Relaxed structures from a DFT study of Zr on Hf's site next to a vacancy of O in HfO2 (P21/c); on the O site with 3 Hf at 2.04 to 2.14 Å

They can include metastable forms, forms that only their symmetry keeps from distorting, and reference structures, such as a clean host or a free molecule. Many lattices were held, and may come from another functional. Learned potentials proposed many of the starting structures, and made any amorphous part.

A supercell with the defect (47 Hf, 95 O and 1 Zr atoms, charge +2), relaxed in r2SCAN:
143
Lattice="-4.2489 10.3633 -5.2169 4.2489 10.3633 5.2169 11.0918 -5.1816 -5.2374" pbc="T T T"
Zr 7.535 5.489 -8.978
O 6.124 6.56 -7.958
O 6.676 3.869 -7.739
O 6.651 9.038 -7.731
O 8.509 5.983 -7.162
O 8.485 0.867 -7.026
O 3.377 6.041 -7.04
O 8.489 11.237 -7.046
Hf 5.092 10.164 -6.752
Hf 5.067 4.944 -6.731
Hf 7.313 2.384 -6.323
Hf 2.238 7.569 -6.347
Hf 7.312 7.562 -6.318
O 9.007 -1.702 -6.054
O 9.038 3.492 -6.106
O 3.895 3.462 -6.023
O 3.932 8.642 -6.044
O 9.032 8.626 -6.047
O -1.292 8.82 -5.806
O 10.796 -3.879 -5.362
O 10.84 1.264 -5.358
O 5.746 6.432 -5.351
O 5.738 1.26 -5.341
O 0.631 6.434 -5.349
O 10.87 6.467 -5.296
O 0.618 11.614 -5.321
O 5.731 11.617 -5.34
O 10.889 11.639 -5.345
O 6.219 3.915 -5.119
O 1.149 9.081 -5.137
O 6.242 9.085 -5.123
O 8.089 6.851 -4.487
O -2.142 11.948 -4.451
O 8.05 1.744 -4.435
O 2.939 6.88 -4.44
O 2.927 12.076 -4.409
O 8.05 12.071 -4.436
Hf 9.722 -2.314 -4.164
Hf 9.77 2.806 -4.154
Hf -0.336 7.822 -4.23
Hf 4.662 2.785 -4.141
Hf 4.652 7.98 -4.137
Hf 9.762 8.01 -4.13
Hf -0.467 13.167 -4.126
Hf 4.654 13.171 -4.143
Hf 9.748 13.157 -4.148
Hf 6.861 0.232 -3.712
Hf 11.981 0.207 -3.71
Hf 1.812 5.353 -3.689
Hf 6.872 5.391 -3.712
Hf 12 5.411 -3.681
Hf 1.741 10.591 -3.713
Hf 6.858 10.576 -3.707
Hf 11.988 10.59 -3.695
Hf 6.875 15.759 -3.721
O 8.583 -0.831 -3.433
O 3.486 4.271 -3.392
O 8.599 4.311 -3.442
O 3.417 9.453 -3.41
O 8.568 9.475 -3.416
O 3.462 14.67 -3.404
O 8.61 14.685 -3.434
O 5.294 1.329 -2.723
O 10.418 1.344 -2.743
O 0.246 6.483 -2.722
O 5.3 6.507 -2.735
O 10.416 6.535 -2.725
O 0.147 11.699 -2.695
O 5.278 11.687 -2.731
O 10.415 11.712 -2.731
O 5.315 16.877 -2.731
O 0.315 9.068 -2.628
O 5.791 -1.326 -2.516
O 0.685 3.828 -2.505
O 5.804 3.844 -2.499
O 10.907 3.855 -2.519
O 5.764 9.03 -2.512
O 10.905 9.056 -2.513
O 0.681 14.219 -2.491
O 5.794 14.202 -2.522
O 2.529 0.912 -1.851
O 7.616 0.882 -1.815
O 2.523 6.051 -1.802
O 7.63 6.078 -1.844
O 12.726 6.058 -1.809
O 2.447 11.203 -1.804
O 7.616 11.247 -1.838
O 2.536 16.487 -1.777
Hf 4.232 15.314 -1.557
Hf 4.225 -0.204 -1.524
Hf -0.888 4.964 -1.529
Hf 4.238 4.955 -1.509
Hf 9.333 4.97 -1.541
Hf 4.201 10.144 -1.529
Hf 9.326 10.157 -1.53
Hf -0.888 15.334 -1.52
Hf -0.857 10.25 -1.375
Hf 1.334 2.369 -1.103
Hf 6.443 2.378 -1.091
Hf 11.551 2.378 -1.109
Hf 1.317 7.533 -1.08
Hf 6.438 7.556 -1.098
Hf 11.531 7.569 -1.101
Hf 6.429 12.724 -1.101
Hf 1.344 12.768 -1.078
Hf 1.319 17.957 -1.067
O 3.028 3.467 -0.779
O 8.149 3.475 -0.805
O 13.275 3.451 -0.828
O 2.995 8.654 -0.814
O 8.133 8.676 -0.791
O 3.054 13.825 -0.819
O 4.869 6.44 -0.114
O 9.977 6.436 -0.126
O 4.858 11.621 -0.12
O 0.244 3.927 0.109
O 5.349 3.923 0.124
O 10.476 3.921 0.093
O 0.264 9.125 0.11
O 5.329 9.102 0.101
O 10.462 9.111 0.098
O 0.239 14.303 0.123
O 5.367 14.293 0.096
O 0.221 19.503 0.115
O 2.065 6.885 0.775
O 7.192 6.879 0.779
O 12.283 6.923 0.793
O 7.201 12.043 0.77
O 2.078 12.102 0.817
O 2.057 17.389 0.905
Hf 3.786 7.981 1.079
Hf 8.9 7.983 1.077
Hf 3.803 13.17 1.084
Hf 6.002 5.41 1.525
Hf 6.005 10.573 1.515
O 2.591 4.276 1.819
O 2.611 9.486 1.808
O 2.636 14.716 1.774
O 7.679 9.418 1.872
O 4.436 6.515 2.499
O 4.439 11.684 2.495
O 4.925 9.023 2.73
Hf 3.341 10.145 3.68
